Relaxed surfaces of Te2Sb3As (P3m1)

Miller indices refer to the conventional cell with roughly a = 4.2 Å, c = 35.6 Å. A slab's termination, or an adsorbate's site, needn't be the most stable one. Unless it was free, the lattice is the bulk crystal's, which may come from another functional.

A (0 1 -1 10) slab (12 As, 36 Sb and 24 Te atoms), relaxed in r2SCAN+D4 with the first 25 atoms held:
72
Lattice="4.2029 0 0 0 50.9446 0 0 0 24.6634" pbc="T T F"
Te 0 28.255 10.47
Te 2.101 2.588 10.669
Sb 2.101 26.166 10.869
As 2.101 39.505 11.121
Sb 0 37.714 11.215
Te 0 13.894 11.262
Te 0 23.898 11.451
Sb 2.101 11.816 11.649
As 2.101 35.334 11.912
Sb 0 50.662 11.866
Sb 2.101 21.615 12.048
Sb 0 33.535 12.014
Sb 2.101 48.7 12.135
Te 0 9.546 12.233
Te 0 19.543 12.43
Sb 2.101 7.266 12.827
As 0 46.281 12.871
Te 2.101 30.855 13.017
Sb 2.101 44.488 12.968
Te 0 5.188 13.215
Sb 0 28.766 13.416
As 0 42.105 13.667
Te 2.101 16.494 13.809
Sb 2.101 40.314 13.762
Te 2.101 26.498 13.997
Te 0 4.118 7.179
Sb 2.101 1.681 7.922
As 0 41.241 8.05
Te 2.101 25.498 8.089
Te 0 50.655 8.234
Sb 2.101 39.551 8.322
Sb 0 23.365 8.582
As 0 36.853 8.653
Te 2.101 11.19 8.837
Sb 2.101 35.195 8.955
Sb 0 9.091 9.108
Te 2.101 21.176 9.128
Sb 2.101 47.869 9.317
As 0 32.628 9.522
Sb 0 18.635 9.724
Sb 2.101 30.933 9.843
Sb 0 4.557 9.851
Te 2.101 6.951 9.897
Sb 0 46.069 9.922
Te 2.101 16.706 10.049
As 2.101 43.657 10.302
Sb 0 41.992 10.631
Sb 0 14.331 14.133
Sb 2.101 2.309 14.155
As 0 37.801 14.259
Sb 2.101 36.12 14.612
Sb 0 0.412 14.669
Te 2.101 12.291 14.822
Sb 0 23.967 14.865
As 2.101 48.807 14.998
Sb 0 9.97 15.237
Te 2.101 21.972 15.264
Sb 0 47.204 15.475
Te 0 33.642 15.618
As 2.101 44.628 15.845
Te 2.101 8.076 15.92
Sb 2.101 31.698 15.913
Sb 0 5.322 16.125
Sb 0 42.997 16.249
Te 0 29.282 16.467
As 2.101 40.315 16.53
Sb 2.101 16.838 16.614
Te 0 18.737 16.742
Sb 2.101 3.454 16.759
Sb 2.101 27.123 16.869
Sb 0 38.639 16.852
Te 0 24.962 17.485

A (01-11) slab (9 As, 27 Sb and 18 Te atoms), relaxed in r2SCAN+D4 with the first 24 atoms held:
54
Lattice="4.2029 0 0 -2.1015 35.8296 0 0 0 26.9253" pbc="T T F"
Te 0 7.923 11.207
As 0 29.569 11.436
Sb 2.101 16.867 11.514
Sb 0 2.197 11.792
Sb 0 24.782 11.925
Te 2.101 11.147 12.098
Sb 2.101 31.899 12.418
Te 0 18.728 12.543
Te 2.101 4.329 12.794
As 2.101 26.219 12.998
Sb 0 12.985 13.13
Sb 2.101 21.429 13.487
Sb 0 33.578 13.466
Sb 0 6.448 13.797
Sb 0 28.498 13.985
Te 2.101 15.121 14.131
Te 0 0.721 14.382
As 0 22.877 14.559
Te 2.101 8.292 14.828
Sb 0 17.237 15.135
As 2.101 29.939 15.057
Sb 2.101 2.567 15.413
Sb 2.101 25.152 15.546
Te 0 11.517 15.719
Te 2.101 35.454 7.118
Sb 2.101 1.279 8.139
Te 0 10.766 8.41
Sb 2.101 24.036 8.635
Sb 0 30.91 8.993
Te 0 3.757 9.34
As 0 25.596 9.344
Sb 2.101 12.375 9.473
Sb 2.101 32.778 9.679
Sb 0 20.655 10.144
Sb 2.101 5.955 10.251
Te 0 14.836 10.613
Sb 2.101 27.955 10.721
Te 2.101 0.243 10.827
As 2.101 22.285 10.841
Te 2.101 19.23 16.079
As 0 26.773 16.215
Sb 0 32.785 16.24
Te 0 4.63 16.301
Sb 2.101 13.466 16.669
Sb 2.101 34.642 16.899
Sb 0 22.094 17.169
Sb 2.101 7.085 17.454
Te 0 15.747 17.599
Sb 2.101 29.28 17.655
As 2.101 23.71 17.892
As 0 30.896 18.25
Te 0 8.709 18.503
Sb 2.101 18.177 18.789
Te 0 19.89 19.763

A (01-11) slab (15 As, 45 Sb and 30 Te atoms), relaxed in r2SCAN+D4 with the first 24 atoms held:
90
Lattice="4.2029 0 0 -2.1015 35.8296 0 0 0 34.1673" pbc="T T F"
Te 2.101 8.292 14.828
Sb 0 17.237 15.135
As 2.101 29.939 15.057
Sb 2.101 2.567 15.413
Sb 2.101 25.152 15.546
Te 0 11.517 15.719
Sb 0 32.268 16.039
Te 2.101 19.098 16.164
Te 0 4.699 16.415
As 0 26.589 16.619
Sb 2.101 13.354 16.751
Sb 0 21.798 17.108
Sb 2.101 33.948 17.087
Sb 2.101 6.817 17.418
Sb 2.101 28.868 17.606
Te 0 15.491 17.752
Te 2.101 1.091 18.003
As 2.101 23.247 18.18
Te 0 8.662 18.449
As 0 30.309 18.678
Sb 2.101 17.606 18.756
Sb 0 2.936 19.034
Sb 0 25.522 19.167
Te 2.101 11.887 19.34
Te 2.101 35.418 6.926
Sb 2.101 1.243 7.904
Te 0 10.43 8.301
Sb 2.101 23.72 8.769
Te 0 3.778 8.976
Sb 0 30.907 9.07
Sb 2.101 12.065 9.3
As 0 25.326 9.414
Sb 2.101 32.705 9.809
Sb 0 20.676 9.997
Sb 2.101 5.792 10.098
Te 0 14.623 10.318
Sb 2.101 27.936 10.487
Te 2.101 0.255 10.618
As 2.101 22.087 10.995
Te 0 7.707 11.164
Sb 2.101 16.583 11.341
As 0 29.404 11.411
Sb 0 2.228 11.457
Te 2.101 11.074 12.017
Sb 0 24.682 12.008
Te 0 18.677 12.413
Te 2.101 4.338 12.634
Sb 2.101 31.793 12.574
As 2.101 26.291 12.732
Sb 0 12.998 12.911
Sb 0 33.554 13.435
Sb 0 6.443 13.773
Sb 2.101 21.188 13.779
Te 2.101 15.24 13.899
Sb 0 28.429 14.237
Te 0 0.778 14.346
As 0 22.765 14.575
Sb 2.101 32.676 19.672
Te 0 19.431 19.76
As 2.101 27.038 19.957
Te 2.101 4.963 20.274
Sb 0 13.754 20.386
Sb 0 34.492 20.444
Sb 2.101 22.148 20.707
Sb 0 7.167 21.308
Sb 0 29.102 21.394
Te 2.101 15.835 21.524
As 0 23.682 21.55
Te 0 1.536 21.751
As 2.101 30.712 22.129
Te 2.101 9.1 22.186
Sb 0 17.917 22.71
Sb 2.101 3.594 22.794
Sb 2.101 26.027 22.816
Te 0 12.491 23.037
Sb 0 33.806 23.328
Te 2.101 19.93 23.481
As 0 27.507 23.701
Te 0 5.59 23.856
Sb 2.101 14.342 24.088
Sb 0 22.841 24.203
Sb 2.101 35.457 24.333
Sb 2.101 30.278 24.758
Sb 2.101 8.126 24.905
As 2.101 24.373 24.994
Te 0 16.469 25.175
As 0 31.908 25.3
Te 0 9.776 25.891
Sb 2.101 19.027 26.236
Te 0 20.741 27.14

A (0 1 -1 15) slab (18 As, 54 Sb and 36 Te atoms), relaxed in r2SCAN+D4 with the first 49 atoms held:
108
Lattice="4.2029 0 0 -2.1015 65.2029 0 0 0 28.2509" pbc="T T F"
Te 2.101 31.22 11.518
As 0 38.444 11.549
Sb 0 9.232 11.905
As 2.101 45.428 11.949
Sb 2.101 1.952 11.959
Sb 2.101 36.7 12.001
Sb 0 29.249 12.317
As 0 52.416 12.342
Sb 2.101 21.968 12.372
Sb 0 43.69 12.391
Sb 2.101 59.563 12.491
Te -2.101 65.193 12.746
Sb 2.101 50.676 12.788
Te 2.101 7.12 12.921
Te 0 14.242 13.109
Sb 0 57.692 13.138
Te 0 20.01 13.152
Te 2.101 27.138 13.331
Te 0 34.267 13.508
As 2.101 41.492 13.539
Sb 0 5 13.949
Sb 2.101 12.28 13.895
As 0 48.476 13.939
Sb 0 39.748 13.991
Sb 2.101 32.297 14.307
As 2.101 55.464 14.332
Sb 0 25.016 14.362
Sb 2.101 46.738 14.381
Sb 0 62.611 14.481
Te 2.101 3.038 14.735
Sb 0 53.724 14.777
Te 0 10.168 14.911
Te 2.101 17.29 15.099
Te 2.101 23.058 15.142
Sb 2.101 60.74 15.128
Te 0 30.186 15.32
Te 2.101 37.315 15.497
As 0 44.539 15.529
Sb 2.101 8.048 15.939
Sb 0 15.328 15.885
As 2.101 51.523 15.928
Sb 2.101 42.795 15.981
Sb 0 35.344 16.297
As 0 58.512 16.321
Sb 2.101 28.064 16.352
Sb 0 49.786 16.371
Sb 0 0.456 16.471
Te 0 6.086 16.725
Sb 2.101 56.772 16.767
Te 2.101 4.951 7.229
Te 2.101 25.017 7.633
Sb 0 2.885 8.147
As 2.101 39.675 8.141
Sb 0 22.96 8.641
As 0 46.663 8.592
Sb 0 38.064 8.741
Sb 2.101 53.507 8.686
Te 2.101 0.89 9.069
Te 0 8.22 9.075
Sb 2.101 45.053 9.11
Te 2.101 20.935 9.431
Te 0 28.296 9.483
Sb 0 51.799 9.606
Sb 2.101 6.24 9.742
As 2.101 35.417 9.695
As 0 42.541 9.971
Sb 2.101 26.316 10.126
Sb 2.101 63.759 10.228
Sb 0 33.78 10.301
As 2.101 49.4 10.426
Sb 2.101 40.892 10.522
Sb 0 56.666 10.467
Sb 0 18.626 10.616
Te 0 4.031 10.836
Te 0 61.872 10.797
Sb 0 47.787 11.049
Te 2.101 11.23 11.17
Te 2.101 16.769 11.199
Sb 2.101 54.863 11.194
Te 0 24.136 11.252
Te 2.101 13.178 17.008
Te 0 20.537 17.044
Te 0 26.079 17.095
Sb 0 63.793 17.118
As 2.101 47.376 17.288
Te 2.101 33.326 17.424
Te 0 40.544 17.376
As 0 54.321 17.473
Sb 2.101 18.671 17.629
Sb 2.101 3.69 17.918
Sb 0 45.741 17.931
As 2.101 61.327 18.034
Sb 0 10.983 18.116
Sb 2.101 38.643 18.07
Sb 2.101 52.788 18.262
Sb 0 31.1 18.489
Sb 0 59.774 18.689
Te 2.101 9.013 18.779
Te 0 16.386 18.823
Sb 0 1.979 18.852
Te 2.101 29.136 19.177
Te 0 36.473 19.244
As 0 50.227 19.178
Sb 2.101 14.347 19.618
Sb 2.101 48.645 19.742
Sb 2.101 34.448 20.152
Te 0 12.299 20.614
Te 0 32.392 21.023

A (11-23) slab (15 As, 45 Sb and 30 Te atoms), relaxed in r2SCAN+D4 with the first 36 atoms held:
90
Lattice="7.2797 0 0 3.6398 36.1974 0 0 0 24.5003" pbc="T T F"
Sb 6.066 19.991 10.314
Sb 4.853 32.261 10.35
As 8.493 21.303 10.546
Te 4.853 9.692 10.626
Te 7.28 35.081 10.849
Sb 7.28 11.389 10.926
Sb 3.64 23.432 10.922
Sb 6.066 0.588 11.15
As 6.066 24.733 11.152
Te 2.427 13.382 11.279
Te 1.213 2.577 11.502
Sb 8.493 26.866 11.53
Sb 4.853 15.354 11.627
As 3.64 28.17 11.76
Sb 3.64 4.552 11.851
Te 7.28 17.074 11.932
Sb 6.066 30.354 12.147
Te 6.066 6.256 12.152
Sb 2.427 19.625 12.383
Sb 8.493 31.895 12.419
As 4.853 20.937 12.615
Te 1.213 9.326 12.695
Te 3.64 34.715 12.918
Sb 3.64 11.023 12.996
Sb 7.28 23.066 12.992
Sb 2.427 0.222 13.219
As 9.706 24.367 13.222
Te 6.066 13.016 13.348
Te 4.853 2.211 13.571
Sb 4.853 26.5 13.599
Sb 8.493 14.988 13.697
As 7.28 27.804 13.83
Sb 7.28 4.186 13.92
Te 3.64 16.708 14.001
Te 2.427 5.89 14.222
Sb 9.706 29.988 14.216
Te 2.289 14.365 7.029
Te 1.09 3.518 7.264
Sb 4.82 16.454 7.571
Te 7.328 17.942 7.712
Sb 8.506 27.487 7.684
Sb 3.79 5.568 7.882
As 3.447 28.908 7.887
Te 6.222 7.104 8.035
Sb 6.385 31.116 8.26
Sb 2.532 20.374 8.415
Te 8.22 10.482 8.476
Sb 3.177 12.266 8.686
Te 10.706 35.802 8.739
Sb 1.994 1.465 8.911
Te 5.912 14.245 8.938
As 4.686 21.801 8.876
Sb 7.306 23.796 9.021
Te 4.785 3.307 9.26
Sb 8.428 15.877 9.304
Sb 8.53 32.616 9.263
As 9.376 25.416 9.356
Sb 4.84 27.263 9.498
Sb 7.319 5.028 9.573
As 7.116 28.757 9.622
Te 3.588 17.708 9.922
Sb 10.008 30.354 10.06
Te 2.504 6.731 10.167
Sb 5.964 19.275 14.536
As 8.341 20.687 14.617
Sb 4.921 31.378 14.563
Te 4.749 8.852 14.739
Te 7.224 34.096 14.821
Sb 3.981 22.676 15.023
Sb 7.343 10.486 15.107
As 6.119 24.21 15.086
Sb 8.866 25.822 15.422
Sb 9.747 35.771 15.367
Sb 5.045 14.607 15.581
As 3.509 27.621 15.567
Te 2.394 12.352 15.721
Sb 3.804 3.849 15.768
Sb 6.319 29.288 16.004
Te 1.221 1.355 16.053
Te 7.383 16.092 16.097
Te 6.153 5.243 16.337
Sb 8.451 31.085 16.448
As 4.776 20.547 16.55
Sb 2.345 19.549 16.717
Te 1.136 8.55 16.912
Sb 3.49 10.051 16.997
Sb 8.091 22.103 17.04
As 2.738 23.843 17.049
Te 3.55 33.749 17.055
Sb 5.948 35.228 17.168
